Crystal record: Mg2SbCl (P3m1)

Mg2SbCl was modelled from Ca2SbCl (P3m1; itself a randomly generated crystal) by replacing Ca by Mg.

How was it computed?
Structure relaxed by PBEsol in the program VASP. Also run on that structure: r2SCAN (VASP) and PBE (ABINIT). Relaxed separately: the machine-learned potential PET-OMat-S.

Computing times, on virtual CPUs of a shared server
Method | k-points | One run
PBEsol (VASP) | 10×10×6 | not given
PBE (ABINIT) | 10×10×6 | 4.1 min on 2 CPUs
r2SCAN (VASP) | 10×10×6 | not given
PET-OMat-S | n/a | under 1 s on 1 CPU
One run is the wall time to compute the 4-atom cell from scratch, at fixed geometry with those k-points, plus any analysis of its bands, orbitals and charges, which differs between methods.

A machine-learned potential finds that this structure, once disturbed, distorts and gains at least 42 meV per atom.

Where are the atoms?
The crystal is trigonal (P3m1). Its primitive cell in fractional coordinates:
a, b, c = 4.337, 4.337, 6.609 Å; α, β, γ = 90°, 90°, 120°
Cl 0 0 0.0051
Mg 0 0 0.6411
Mg 0.6667 0.3333 0.2465
Sb 0.3333 0.6667 0.4559

What does the calculation predict?
Property | Method and value
Band gap (eV) | PBEsol gives 0.85, r2SCAN gives 1.37, PBE gives 0.97
Formation energy (eV/atom) | PBEsol gives −0.808, PET-OMat-S gives −0.855
Volume per atom (Å³) | PBEsol gives 26.91, PET-OMat-S gives 27.95
Harmonic-mean electron mass (m_e) | PBEsol gives 0.206, r2SCAN gives 0.276
Highest TO phonon at Γ (cm⁻¹) | PBEsol gives 318, PET-OMat-S gives 311

In PBEsol the gap is direct; the valence edge is mainly Sb p; the conduction edge is mainly Sb s, Mg s and Cl s. Local-orbital PBE in the program CP2K has no result, as it failed a test of convergence.

What is known of its stability?
At 0 K, PBEsol finds no imaginary vibration at the zone centre, though PET-OMat-S finds it unstable against strain.